Relaxed surfaces of SrLa15Ni8O32 (P1)

Miller indices refer to the conventional cell with roughly a = 11.0 Å, b = 11.1 Å, c = 6.8 Å, alpha = 90.0°, beta = 113.8°, gamma = 90.0°. A slab's termination, or an adsorbate's site, needn't be the most stable one. Unless it was free, the lattice is the bulk crystal's, which may come from another functional.

A (11-1) slab with H added as an adsorbate (1 H, 30 La, 16 Ni, 64 O and 2 Sr atoms, net moment 7 μB), relaxed in r2SCAN+U with the first 34 atoms held:
113
Lattice="10.2995 0 0 1.6404 12.9366 0 0 0 27.0031" pbc="T T F"
O 9.885 9.178 6.899
O 3.964 2.737 6.976
O 8.569 3.656 7.046
O 7.52 0.364 7.128
O 3.168 6.836 7.133
O 4.318 10.136 7.064
La 5.389 1.211 7.764
La 1.038 7.702 7.772
La 9.083 11.079 7.826
La 3.077 4.609 7.86
Ni 10.131 4.63 7.889
O 9.227 6.354 7.905
O 4.935 12.833 7.888
Ni 2.412 1.665 8.041
O 1.113 3.171 7.969
Ni 8.378 8.136 7.997
O 7.113 9.648 8.028
Ni 5.835 11.116 7.971
La 4.736 8.199 8.14
La 9.085 1.739 8.159
La 7.158 4.825 8.316
La 2.875 11.325 8.319
O 0.949 0.665 9.107
O 6.965 7.171 9.172
O 2.436 9.006 9.229
O 6.714 2.535 9.265
O 1.327 5.777 9.405
O 7.351 12.189 9.378
O 4.622 5.345 9.493
O 10.606 11.749 9.494
O 9.312 4.112 9.563
O 9.493 8.671 9.622
O 4.973 10.513 9.627
O 3.338 2.347 9.733
La 9.221 6.347 10.549
La 1.039 3.005 10.581
La 7.006 9.513 10.565
Sr 4.877 12.859 10.619
O 9.123 1.53 10.676
Ni 5.963 6.479 10.747
O 4.777 8.081 10.715
Ni 1.645 12.909 10.736
Ni 8.142 3.23 10.856
O 7.158 4.939 10.891
Ni 3.825 9.704 10.873
O 2.82 11.301 10.906
La 10.915 9.884 11.035
La 7.061 0.087 11.134
La 4.927 3.423 11.055
La 2.752 6.53 11.135
O 2.432 4.274 12.046
O 8.443 10.711 12.038
O 1.311 1.109 12.242
O 6.981 2.391 12.187
O 7.287 7.602 12.178
O 2.696 8.903 12.16
O 4.962 5.769 12.274
O 10.647 7.082 12.305
O 10.97 12.208 12.293
O 4.721 0.555 12.445
O 9.508 3.916 12.433
O 5.159 10.363 12.509
La 9.203 1.606 13.319
La 7.018 4.73 13.439
La 4.899 8.033 13.379
La 2.705 11.24 13.447
O 4.791 3.239 13.549
O 10.776 9.69 13.578
Ni 9.793 11.389 13.625
Ni 3.833 4.944 13.658
Ni 5.991 1.693 13.776
O 2.845 6.641 13.788
Ni 1.676 8.175 13.758
O 7.215 0.147 13.857
La 10.948 5.123 13.915
La 8.743 8.262 13.896
La 6.612 11.609 13.928
La 2.793 1.84 13.967
O 8.609 5.943 14.697
O 2.614 4.067 14.917
O 8.615 10.528 14.932
O 4.204 12.341 14.934
O 7.353 2.919 15.02
O 2.958 9.38 15.042
O 10.586 2.316 15.058
O 5.287 5.76 15.143
O 6.244 8.913 15.114
O 11.268 12.043 15.242
O 10.997 7.475 15.398
O 5.081 0.978 15.477
Sr 4.894 3.379 16.18
La 10.743 9.782 16.161
La 8.863 12.892 16.349
La 2.916 6.419 16.365
Ni 3.679 0.094 16.522
O 10.829 4.952 16.485
Ni 9.56 6.479 16.452
O 8.659 8.253 16.52
La 0.591 0.511 16.641
O 2.628 1.758 16.605
La 8.89 3.538 16.643
La 4.565 9.991 16.587
Ni 7.796 9.996 16.612
O 6.483 11.429 16.608
Ni 1.921 3.576 16.665
La 6.581 6.937 16.714
O 8.855 1.306 17.362
O 4.506 7.885 17.385
O 3.345 4.634 17.507
O 8.05 5.446 17.505
O 9.35 10.963 17.468
O 3.822 11.986 17.898
H 4.069 12.141 18.812

A (11-1) slab with H added as an adsorbate (1 H, 30 La, 16 Ni, 64 O and 2 Sr atoms, net moment 7 μB), relaxed in r2SCAN+U with the first 34 atoms held:
113
Lattice="10.2995 0 0 1.6404 12.9366 0 0 0 27.0031" pbc="T T F"
O 8.014 5.441 6.899
O 3.924 12.072 6.918
O 3.189 4.558 6.97
O 8.783 1.297 7.123
O 4.436 7.836 7.113
O 9.251 10.955 7.061
La 0.603 0.466 7.782
La 8.826 3.538 7.811
La 6.546 6.915 7.756
La 4.503 10.013 7.843
O 2.687 1.736 7.949
Ni 1.8 3.523 7.885
O 8.646 8.276 7.92
Ni 7.716 9.985 7.94
Ni 3.609 0.061 8.018
O 10.757 4.952 8.039
Ni 9.51 6.481 7.997
O 6.433 11.489 8.033
La 2.864 6.376 8.127
La 8.843 12.9 8.16
Sr 4.803 3.355 8.28
La 10.703 9.777 8.316
O 4.944 0.942 9.099
O 10.911 7.478 9.179
O 11.178 12.042 9.208
O 5.199 5.735 9.297
O 6.25 8.919 9.339
O 0.306 2.352 9.367
O 7.334 2.853 9.484
O 2.597 4.098 9.527
O 2.974 9.351 9.494
O 8.419 5.953 9.623
O 8.573 10.517 9.588
O 4.108 12.394 9.633
La 2.743 1.85 10.542
O 7.155 0.166 10.641
La 10.921 5.136 10.552
La 8.705 8.249 10.565
La 6.57 11.607 10.596
Ni 5.951 1.696 10.725
O 2.805 6.617 10.699
Ni 1.637 8.18 10.74
Ni 3.81 4.941 10.812
O 4.772 3.235 10.911
O 10.73 9.719 10.908
Ni 9.739 11.401 10.872
La 6.967 4.729 11.011
La 2.638 11.232 11.04
La 9.186 1.63 11.126
La 4.849 8.05 11.077
O 9.464 3.92 12.014
O 5.17 10.325 12.036
O 4.704 0.588 12.095
O 4.945 5.757 12.2
O 10.58 7.051 12.158
O 10.891 12.235 12.214
O 1.225 1.178 12.261
O 6.95 2.403 12.281
O 7.252 7.612 12.315
O 2.61 8.877 12.315
O 2.412 4.256 12.411
O 8.374 10.77 12.452
La 7.013 0.127 13.33
La 2.731 6.558 13.302
La 4.899 3.442 13.424
La 10.9 9.902 13.442
Ni 8.119 3.24 13.617
O 7.168 4.956 13.577
Ni 3.834 9.727 13.574
O 2.817 11.413 13.57
Ni 10.284 0.032 13.741
Ni 5.969 6.485 13.737
O 9.053 1.534 13.846
O 4.739 8.001 13.832
La 1.021 3.044 13.909
La 9.2 6.356 13.912
La 6.987 9.541 13.909
Sr 4.862 12.886 13.892
O 3.308 2.369 14.744
O 9.296 8.72 14.701
O 9.298 4.093 14.927
O 1.341 5.785 15.032
O 4.896 10.482 15.048
O 4.672 5.301 15.068
O 10.718 11.705 15.116
O 7.314 12.171 15.117
O 6.661 2.555 15.203
O 2.334 9.052 15.277
O 0.937 0.718 15.441
O 6.9 7.175 15.446
La 2.837 11.377 16.033
La 7.136 4.825 16.144
La 4.771 8.167 16.245
La 9.065 1.758 16.348
Ni 2.404 1.703 16.47
O 1.106 3.211 16.547
O 9.261 6.385 16.521
Ni 8.373 8.154 16.471
O 7.101 9.673 16.516
Ni 5.923 11.218 16.5
La 3.076 4.633 16.636
Ni 10.101 4.64 16.612
O 4.944 12.878 16.602
La 5.376 1.261 16.72
La 1.058 7.694 16.708
La 9.09 11.099 16.673
O 3.202 6.885 17.349
O 7.478 0.384 17.376
O 3.941 2.764 17.537
O 8.545 3.675 17.463
O 9.885 9.169 17.536
O 4.402 10.221 17.662
H 4.499 10.295 18.612

A (11-1) slab with H added as an adsorbate (1 H, 30 La, 16 Ni, 64 O and 2 Sr atoms, net moment 5 μB), relaxed in r2SCAN+U with the first 34 atoms held:
113
Lattice="10.2995 0 0 1.6404 12.9366 0 0 0 27.0031" pbc="T T F"
O 8.014 5.441 6.899
O 3.924 12.072 6.918
O 3.189 4.558 6.97
O 8.783 1.297 7.123
O 4.436 7.836 7.113
O 9.251 10.955 7.061
La 0.603 0.466 7.782
La 8.826 3.538 7.811
La 6.546 6.915 7.756
La 4.503 10.013 7.843
O 2.687 1.736 7.949
Ni 1.8 3.523 7.885
O 8.646 8.276 7.92
Ni 7.716 9.985 7.94
Ni 3.609 0.061 8.018
O 10.757 4.952 8.039
Ni 9.51 6.481 7.997
O 6.433 11.489 8.033
La 2.864 6.376 8.127
La 8.843 12.9 8.16
Sr 4.803 3.355 8.28
La 10.703 9.777 8.316
O 4.944 0.942 9.099
O 10.911 7.478 9.179
O 11.178 12.042 9.208
O 5.199 5.735 9.297
O 6.25 8.919 9.339
O 0.306 2.352 9.367
O 7.334 2.853 9.484
O 2.597 4.098 9.527
O 2.974 9.351 9.494
O 8.419 5.953 9.623
O 8.573 10.517 9.588
O 4.108 12.394 9.633
La 2.744 1.849 10.545
O 7.158 0.166 10.64
La 10.92 5.138 10.552
La 8.704 8.252 10.565
La 6.575 11.609 10.596
Ni 5.953 1.699 10.724
O 2.803 6.617 10.701
Ni 1.64 8.183 10.736
Ni 3.809 4.943 10.813
O 4.771 3.237 10.913
O 10.729 9.715 10.907
Ni 9.744 11.401 10.868
La 6.964 4.731 11.013
La 2.644 11.23 11.049
La 9.188 1.629 11.125
La 4.844 8.057 11.085
O 9.463 3.92 12.01
O 5.174 10.335 12.048
O 4.706 0.588 12.088
O 4.944 5.762 12.201
O 10.585 7.053 12.168
O 10.896 12.235 12.21
O 1.226 1.173 12.258
O 6.951 2.406 12.28
O 7.255 7.613 12.321
O 2.621 8.881 12.308
O 2.41 4.261 12.414
O 8.374 10.769 12.445
La 7.025 0.127 13.328
La 2.728 6.56 13.308
La 4.899 3.437 13.428
La 10.895 9.902 13.445
Ni 8.122 3.243 13.612
O 7.165 4.958 13.578
Ni 3.82 9.722 13.6
O 2.817 11.406 13.576
Ni 10.286 0.029 13.741
Ni 5.962 6.484 13.744
O 9.058 1.537 13.838
O 4.736 8.009 13.836
La 1.021 3.041 13.906
La 9.192 6.363 13.908
La 6.976 9.551 13.903
Sr 4.873 12.864 13.879
O 3.31 2.349 14.731
O 9.282 8.727 14.699
O 9.303 4.099 14.917
O 4.886 10.476 15.048
O 4.666 5.294 15.064
O 1.346 5.783 15.051
O 10.696 11.702 15.108
O 7.316 12.171 15.096
O 6.662 2.555 15.208
O 2.329 9.044 15.264
O 0.927 0.714 15.449
O 6.885 7.173 15.461
La 2.838 11.377 16.046
La 7.141 4.827 16.144
La 9.064 1.765 16.347
La 4.766 8.174 16.261
Ni 2.403 1.688 16.448
O 1.114 3.209 16.536
O 9.257 6.393 16.511
Ni 8.355 8.159 16.46
O 7.063 9.681 16.518
Ni 5.934 11.225 16.506
La 3.077 4.629 16.64
Ni 10.114 4.65 16.594
O 4.933 12.842 16.596
La 5.371 1.239 16.715
La 1.05 7.697 16.71
La 9.068 11.103 16.676
O 7.488 0.389 17.373
O 3.193 6.879 17.353
O 3.934 2.738 17.522
O 8.566 3.689 17.456
O 9.859 9.167 17.529
O 4.319 10.185 17.685
H 4.417 10.246 18.639

A (11-1) slab with H added as an adsorbate (1 H, 30 La, 16 Ni, 64 O and 2 Sr atoms, net moment 5 μB), relaxed in r2SCAN+U with the first 34 atoms held:
113
Lattice="10.2995 0 0 1.6404 12.9366 0 0 0 27.0031" pbc="T T F"
O 9.885 9.178 6.899
O 3.964 2.737 6.976
O 8.569 3.656 7.046
O 7.52 0.364 7.128
O 3.168 6.836 7.133
O 4.318 10.136 7.064
La 5.389 1.211 7.764
La 1.038 7.702 7.772
La 9.083 11.079 7.826
La 3.077 4.609 7.86
Ni 10.131 4.63 7.889
O 9.227 6.354 7.905
O 4.935 12.833 7.888
Ni 2.412 1.665 8.041
O 1.113 3.171 7.969
Ni 8.378 8.136 7.997
O 7.113 9.648 8.028
Ni 5.835 11.116 7.971
La 4.736 8.199 8.14
La 9.085 1.739 8.159
La 7.158 4.825 8.316
La 2.875 11.325 8.319
O 0.949 0.665 9.107
O 6.965 7.171 9.172
O 2.436 9.006 9.229
O 6.714 2.535 9.265
O 1.327 5.777 9.405
O 7.351 12.189 9.378
O 4.622 5.345 9.493
O 10.606 11.749 9.494
O 9.312 4.112 9.563
O 9.493 8.671 9.622
O 4.973 10.513 9.627
O 3.338 2.347 9.733
La 1.017 2.998 10.564
La 9.211 6.36 10.561
La 7.011 9.487 10.558
Sr 4.884 12.852 10.631
O 9.114 1.534 10.67
Ni 5.965 6.478 10.748
O 4.766 8.065 10.693
Ni 1.652 12.921 10.744
Ni 8.127 3.22 10.859
O 7.152 4.93 10.897
Ni 3.823 9.693 10.859
O 2.825 11.302 10.922
La 10.909 9.888 11.039
La 7.117 0.082 11.126
La 4.936 3.426 11.064
La 2.764 6.533 11.141
O 8.446 10.689 12.024
O 2.425 4.168 12.13
O 2.676 8.871 12.101
O 1.257 1.105 12.215
O 6.93 2.352 12.17
O 7.323 7.589 12.174
O 4.949 5.752 12.253
O 10.635 7.094 12.324
O 10.933 12.236 12.266
O 9.481 3.915 12.422
O 5.169 10.333 12.448
O 4.547 0.625 12.617
La 9.196 1.613 13.392
La 7.053 4.763 13.432
La 4.917 8.057 13.408
La 2.693 11.225 13.444
O 4.842 3.279 13.648
O 10.871 9.762 13.591
Ni 3.873 4.978 13.68
O 2.807 6.619 13.747
Ni 1.693 8.196 13.746
Ni 9.827 11.431 13.655
O 7.121 0.137 13.831
La 2.749 1.956 13.83
La 6.657 11.497 13.848
Ni 5.998 1.718 13.853
La 10.915 5.105 13.899
La 8.81 8.301 13.933
O 8.678 5.957 14.667
O 7.487 2.906 14.921
O 3.145 9.249 14.87
O 8.662 10.522 14.902
O 0.383 2.536 15.029
O 2.711 4.25 15.048
O 5.284 5.837 15.128
O 6.318 8.932 15.083
O 4.094 12.242 15.075
O 11.207 12.221 15.121
O 11.056 7.548 15.48
Ni 3.831 0.204 16.097
O 5.371 1.214 16.062
Sr 4.891 3.484 16.218
La 2.817 6.5 16.238
O 2.709 1.693 16.28
La 10.842 9.914 16.346
O 6.395 11.52 16.291
La 8.932 12.927 16.396
Ni 1.751 3.433 16.475
O 10.824 4.982 16.529
Ni 9.538 6.5 16.455
O 8.624 8.248 16.544
Ni 7.738 10.014 16.503
La 4.395 10.07 16.626
La 0.676 0.279 16.689
La 8.907 3.523 16.659
La 6.548 7.025 16.719
O 4.376 7.818 17.32
O 2.413 10.977 17.342
O 9.007 1.31 17.363
O 7.956 5.422 17.438
O 9.188 10.95 17.487
O 3.139 4.422 17.698
H 2.959 4.42 18.641

A (11-1) slab with H added as an adsorbate (1 H, 30 La, 16 Ni, 64 O and 2 Sr atoms, net moment 5 μB), relaxed in r2SCAN+U with the first 34 atoms held:
113
Lattice="10.2995 0 0 1.6404 12.9366 0 0 0 27.0031" pbc="T T F"
O 9.885 9.178 6.899
O 3.964 2.737 6.976
O 8.569 3.656 7.046
O 7.52 0.364 7.128
O 3.168 6.836 7.133
O 4.318 10.136 7.064
La 5.389 1.211 7.764
La 1.038 7.702 7.772
La 9.083 11.079 7.826
La 3.077 4.609 7.86
Ni 10.131 4.63 7.889
O 9.227 6.354 7.905
O 4.935 12.833 7.888
Ni 2.412 1.665 8.041
O 1.113 3.171 7.969
Ni 8.378 8.136 7.997
O 7.113 9.648 8.028
Ni 5.835 11.116 7.971
La 4.736 8.199 8.14
La 9.085 1.739 8.159
La 7.158 4.825 8.316
La 2.875 11.325 8.319
O 0.949 0.665 9.107
O 6.965 7.171 9.172
O 2.436 9.006 9.229
O 6.714 2.535 9.265
O 1.327 5.777 9.405
O 7.351 12.189 9.378
O 4.622 5.345 9.493
O 10.606 11.749 9.494
O 9.312 4.112 9.563
O 9.493 8.671 9.622
O 4.973 10.513 9.627
O 3.338 2.347 9.733
La 1.022 3.005 10.561
La 9.211 6.357 10.561
La 7.006 9.483 10.56
Sr 4.883 12.859 10.63
O 9.106 1.529 10.663
O 4.777 8.074 10.708
Ni 1.642 12.917 10.732
Ni 5.971 6.482 10.755
Ni 8.125 3.219 10.859
O 7.154 4.931 10.905
Ni 3.824 9.697 10.86
O 2.824 11.305 10.906
La 10.919 9.874 11.037
La 7.114 0.092 11.128
La 4.922 3.437 11.067
La 2.766 6.527 11.136
O 2.456 4.2 12.052
O 2.679 8.884 12.111
O 8.402 10.662 12.112
O 1.255 1.092 12.219
O 6.92 2.341 12.158
O 7.326 7.601 12.165
O 10.912 12.207 12.24
O 4.965 5.777 12.271
O 10.627 7.123 12.315
O 9.495 3.911 12.426
O 5.147 10.352 12.467
O 4.55 0.592 12.636
La 9.212 1.612 13.38
La 7.043 4.748 13.44
La 4.887 8.048 13.419
La 2.71 11.259 13.413
O 4.846 3.281 13.637
O 10.855 9.758 13.602
Ni 3.864 4.976 13.679
O 2.808 6.626 13.743
Ni 1.688 8.19 13.745
Ni 9.824 11.428 13.654
O 7.123 0.13 13.823
La 6.655 11.492 13.843
Ni 5.995 1.72 13.856
La 2.738 1.945 13.861
La 10.923 5.145 13.901
La 8.778 8.312 13.925
O 8.636 6.008 14.65
O 7.529 2.876 14.916
O 2.603 4.15 14.896
O 3.081 9.319 14.885
O 6.385 8.961 15.036
O 0.35 2.388 15.08
O 5.272 5.819 15.126
O 8.777 10.616 15.088
O 11.221 12.225 15.091
O 4.091 12.267 15.076
O 11.028 7.563 15.465
O 5.407 1.213 15.963
Ni 3.843 0.207 16.135
La 10.928 9.868 16.207
La 7.282 0.005 16.307
Sr 4.87 3.493 16.268
O 6.395 11.494 16.33
O 2.745 1.703 16.355
O 10.782 4.961 16.448
La 2.853 6.417 16.372
Ni 9.52 6.492 16.438
Ni 1.848 3.505 16.538
Ni 7.663 9.95 16.496
O 8.616 8.252 16.583
La 4.366 10.09 16.638
La 0.671 0.317 16.663
La 8.932 3.479 16.669
La 6.549 6.985 16.706
O 4.462 7.896 17.321
O 2.346 10.962 17.334
O 8.938 1.232 17.371
O 7.958 5.386 17.416
O 3.175 4.587 17.516
O 9.077 10.881 17.713
H 9.045 10.783 18.668

A (11-1) slab with H added as an adsorbate (1 H, 30 La, 16 Ni, 64 O and 2 Sr atoms, net moment 7 μB), relaxed in r2SCAN+U with the first 34 atoms held:
113
Lattice="10.2995 0 0 1.6404 12.9366 0 0 0 27.0031" pbc="T T F"
O 9.885 9.178 6.899
O 3.964 2.737 6.976
O 8.569 3.656 7.046
O 7.52 0.364 7.128
O 3.168 6.836 7.133
O 4.318 10.136 7.064
La 5.389 1.211 7.764
La 1.038 7.702 7.772
La 9.083 11.079 7.826
La 3.077 4.609 7.86
Ni 10.131 4.63 7.889
O 9.227 6.354 7.905
O 4.935 12.833 7.888
Ni 2.412 1.665 8.041
O 1.113 3.171 7.969
Ni 8.378 8.136 7.997
O 7.113 9.648 8.028
Ni 5.835 11.116 7.971
La 4.736 8.199 8.14
La 9.085 1.739 8.159
La 7.158 4.825 8.316
La 2.875 11.325 8.319
O 0.949 0.665 9.107
O 6.965 7.171 9.172
O 2.436 9.006 9.229
O 6.714 2.535 9.265
O 1.327 5.777 9.405
O 7.351 12.189 9.378
O 4.622 5.345 9.493
O 10.606 11.749 9.494
O 9.312 4.112 9.563
O 9.493 8.671 9.622
O 4.973 10.513 9.627
O 3.338 2.347 9.733
La 1.032 3.006 10.573
La 9.217 6.358 10.567
La 7.003 9.493 10.574
Sr 4.879 12.86 10.606
O 9.12 1.53 10.672
O 4.78 8.079 10.717
Ni 1.635 12.904 10.724
Ni 5.969 6.484 10.758
Ni 8.143 3.229 10.856
O 7.16 4.941 10.903
Ni 3.816 9.693 10.857
O 2.82 11.299 10.904
La 10.909 9.875 11.044
La 7.079 0.087 11.134
La 4.927 3.431 11.052
La 2.76 6.528 11.138
O 2.425 4.253 12.052
O 2.668 8.883 12.118
O 8.401 10.67 12.105
O 1.287 1.092 12.245
O 6.968 2.387 12.165
O 7.318 7.603 12.183
O 10.936 12.184 12.249
O 4.96 5.782 12.28
O 10.635 7.104 12.327
O 9.506 3.911 12.44
O 4.653 0.561 12.477
O 5.137 10.365 12.495
La 9.225 1.592 13.349
La 7.04 4.743 13.436
La 4.882 8.052 13.426
La 2.719 11.247 13.405
O 4.807 3.259 13.544
O 10.813 9.729 13.627
Ni 9.795 11.412 13.639
Ni 5.961 1.698 13.726
Ni 3.838 4.941 13.657
O 7.159 0.149 13.77
O 2.813 6.605 13.789
Ni 1.681 8.174 13.761
La 2.757 1.839 13.945
La 0.653 5.117 13.909
La 8.755 8.318 13.942
La 6.582 11.561 13.901
O 8.646 5.985 14.672
O 2.641 4.027 14.927
O 3.082 9.318 14.877
O 4.217 12.362 14.906
O 7.411 2.87 15.016
O 0.318 2.327 15.07
O 5.308 5.759 15.132
O 6.344 8.964 15.071
O 8.67 10.675 15.077
O 11.156 12.202 15.11
O 5.123 1.046 15.485
O 11.052 7.558 15.493
La 7.199 0.058 16.208
Sr 4.925 3.426 16.172
La 10.909 9.879 16.198
Ni 3.728 0.144 16.421
La 2.888 6.373 16.384
Ni 9.573 6.503 16.448
O 10.85 4.953 16.457
Ni 1.907 3.49 16.645
O 8.633 8.272 16.553
Ni 7.654 9.965 16.553
La 0.544 0.321 16.714
O 2.568 1.634 16.721
La 8.944 3.507 16.651
La 6.587 6.953 16.705
La 4.364 10.008 16.677
O 6.344 11.428 16.663
O 4.492 7.845 17.344
O 2.357 10.969 17.315
O 8.803 1.25 17.354
O 3.314 4.563 17.513
O 8.056 5.423 17.454
O 9.144 10.962 17.666
H 9.129 10.945 18.626

A (11-1) slab with H added as an adsorbate (1 H, 30 La, 16 Ni, 64 O and 2 Sr atoms, net moment 7 μB), relaxed in r2SCAN+U with the first 34 atoms held:
113
Lattice="10.2995 0 0 1.6404 12.9366 0 0 0 27.0031" pbc="T T F"
O 9.885 9.178 6.899
O 3.964 2.737 6.976
O 8.569 3.656 7.046
O 7.52 0.364 7.128
O 3.168 6.836 7.133
O 4.318 10.136 7.064
La 5.389 1.211 7.764
La 1.038 7.702 7.772
La 9.083 11.079 7.826
La 3.077 4.609 7.86
Ni 10.131 4.63 7.889
O 9.227 6.354 7.905
O 4.935 12.833 7.888
Ni 2.412 1.665 8.041
O 1.113 3.171 7.969
Ni 8.378 8.136 7.997
O 7.113 9.648 8.028
Ni 5.835 11.116 7.971
La 4.736 8.199 8.14
La 9.085 1.739 8.159
La 7.158 4.825 8.316
La 2.875 11.325 8.319
O 0.949 0.665 9.107
O 6.965 7.171 9.172
O 2.436 9.006 9.229
O 6.714 2.535 9.265
O 1.327 5.777 9.405
O 7.351 12.189 9.378
O 4.622 5.345 9.493
O 10.606 11.749 9.494
O 9.312 4.112 9.563
O 9.493 8.671 9.622
O 4.973 10.513 9.627
O 3.338 2.347 9.733
La 1.028 2.999 10.575
La 9.214 6.363 10.562
La 7.01 9.499 10.569
Sr 4.878 12.855 10.606
O 9.127 1.531 10.683
O 4.769 8.073 10.703
Ni 1.643 12.906 10.733
Ni 5.962 6.481 10.752
Ni 8.144 3.228 10.856
O 7.16 4.94 10.895
Ni 3.813 9.691 10.857
O 2.821 11.298 10.919
La 4.938 3.419 11.049
La 10.896 9.887 11.047
La 7.084 0.081 11.131
La 2.756 6.531 11.14
O 8.468 10.682 12.009
O 2.395 4.232 12.112
O 2.662 8.872 12.112
O 1.289 1.113 12.247
O 6.978 2.393 12.174
O 7.318 7.596 12.186
O 4.946 5.767 12.266
O 10.637 7.076 12.339
O 10.96 12.211 12.277
O 9.494 3.905 12.44
O 4.637 0.595 12.464
O 5.157 10.356 12.482
La 9.214 1.584 13.368
La 7.048 4.755 13.423
La 4.901 8.061 13.407
La 2.697 11.221 13.432
O 4.801 3.256 13.542
O 10.827 9.733 13.635
Ni 9.788 11.41 13.634
Ni 5.961 1.693 13.725
Ni 3.841 4.938 13.657
O 7.154 0.15 13.766
O 2.806 6.595 13.795
Ni 1.684 8.18 13.77
La 2.768 1.84 13.924
La 10.934 5.084 13.892
La 8.774 8.316 13.946
La 6.567 11.588 13.911
O 8.679 5.941 14.685
O 3.138 9.259 14.865
O 8.536 10.584 14.892
O 4.189 12.386 14.884
O 7.381 2.917 15.006
O 0.384 2.441 15.065
O 2.739 4.097 15.055
O 5.298 5.748 15.148
O 6.276 8.888 15.111
O 11.126 12.211 15.136
O 5.079 1.053 15.466
O 11.085 7.541 15.521
Sr 4.96 3.402 16.117
La 7.206 0.001 16.293
La 2.828 6.418 16.252
La 10.84 9.922 16.317
Ni 3.702 0.132 16.41
O 10.882 4.97 16.508
Ni 9.578 6.509 16.457
O 8.636 8.264 16.525
Ni 1.783 3.389 16.569
La 8.916 3.541 16.638
Ni 7.726 10.017 16.556
O 6.315 11.415 16.611
La 6.569 6.978 16.707
La 4.377 9.958 16.677
La 0.528 0.292 16.754
O 2.535 1.609 16.773
O 8.835 1.318 17.348
O 4.386 7.743 17.346
O 2.422 10.981 17.317
O 9.223 11.032 17.433
O 8.034 5.444 17.468
O 3.268 4.397 17.687
H 3.165 4.356 18.64

A (11-1) slab (30 La, 16 Ni, 64 O and 2 Sr atoms, net moment 6 μB), relaxed in r2SCAN+U with the first 34 atoms held:
112
Lattice="10.2995 0 0 1.6404 12.9366 0 0 0 27.0031" pbc="T T F"
O 9.885 9.178 6.899
O 3.964 2.737 6.976
O 8.569 3.656 7.046
O 7.52 0.364 7.128
O 3.168 6.836 7.133
O 4.318 10.136 7.064
La 5.389 1.211 7.764
La 1.038 7.702 7.772
La 9.083 11.079 7.826
La 3.077 4.609 7.86
Ni 10.131 4.63 7.889
O 9.227 6.354 7.905
O 4.935 12.833 7.888
Ni 2.412 1.665 8.041
O 1.113 3.171 7.969
Ni 8.378 8.136 7.997
O 7.113 9.648 8.028
Ni 5.835 11.116 7.971
La 4.736 8.199 8.14
La 9.085 1.739 8.159
La 7.158 4.825 8.316
La 2.875 11.325 8.319
O 0.949 0.665 9.107
O 6.965 7.171 9.172
O 2.436 9.006 9.229
O 6.714 2.535 9.265
O 1.327 5.777 9.405
O 7.351 12.189 9.378
O 4.622 5.345 9.493
O 10.606 11.749 9.494
O 9.312 4.112 9.563
O 9.493 8.671 9.622
O 4.973 10.513 9.627
O 3.338 2.347 9.733
La 1.031 3.007 10.567
La 9.205 6.372 10.556
La 7.01 9.502 10.569
Sr 4.887 12.85 10.594
O 9.121 1.526 10.686
O 4.768 8.073 10.703
Ni 1.645 12.908 10.737
Ni 5.976 6.49 10.766
Ni 8.15 3.228 10.865
O 7.163 4.939 10.906
Ni 3.816 9.694 10.86
O 2.824 11.301 10.92
La 4.938 3.431 11.043
La 7.094 0.084 11.133
La 2.764 6.537 11.128
La 10.898 9.883 11.053
O 2.443 4.253 12.033
O 8.471 10.677 12.025
O 2.663 8.881 12.118
O 1.27 1.116 12.249
O 6.987 2.391 12.184
O 7.322 7.614 12.164
O 4.974 5.78 12.292
O 10.625 7.104 12.327
O 10.964 12.211 12.282
O 4.636 0.589 12.47
O 9.511 3.877 12.452
O 5.162 10.354 12.478
La 9.218 1.586 13.389
La 4.881 8.061 13.414
La 2.701 11.218 13.438
O 4.813 3.252 13.548
La 7.028 4.728 13.454
Ni 3.836 4.931 13.637
Ni 9.798 11.412 13.643
Ni 5.982 1.692 13.741
O 10.836 9.737 13.659
O 7.175 0.153 13.751
O 2.804 6.588 13.787
Ni 1.695 8.181 13.791
La 2.804 1.806 13.874
La 10.927 5.137 13.862
La 8.761 8.33 13.937
La 6.582 11.57 13.905
O 8.638 5.973 14.677
O 2.633 4.034 14.875
O 3.145 9.28 14.856
O 8.539 10.6 14.905
O 4.203 12.377 14.89
O 7.432 2.875 15.007
O 6.283 8.877 15.102
O 0.408 2.428 15.208
O 5.262 5.681 15.204
O 11.146 12.239 15.15
O 5.132 1.013 15.473
O 11.091 7.514 15.534
Sr 4.81 3.346 16.175
La 2.838 6.323 16.33
La 10.851 9.903 16.327
La 8.88 12.929 16.306
Ni 3.727 0.117 16.369
Ni 1.718 3.379 16.437
O 10.852 4.902 16.389
Ni 9.572 6.512 16.436
O 8.649 8.276 16.517
O 2.615 1.702 16.593
Ni 7.733 10.02 16.569
O 6.298 11.4 16.644
La 8.891 3.52 16.692
La 6.578 6.963 16.695
La 4.377 9.929 16.695
La 0.557 0.298 16.766
O 2.431 10.985 17.316
O 8.867 1.287 17.386
O 2.945 4.305 17.443
O 4.422 7.721 17.358
O 9.238 11.018 17.439
O 8.096 5.48 17.48
